Relaxed crystal structures

MgCO3 (R-3c), relaxed in r2SCAN+U:
{"group": "R-3c", "cell": {"a": 4.636, "c": 14.949}, "sites": [["Mg", "6b", 0, 0, 0], ["C", "6a", 0, 0, 0.25], ["O", "18e", 0.277, 0, 0.25]]}
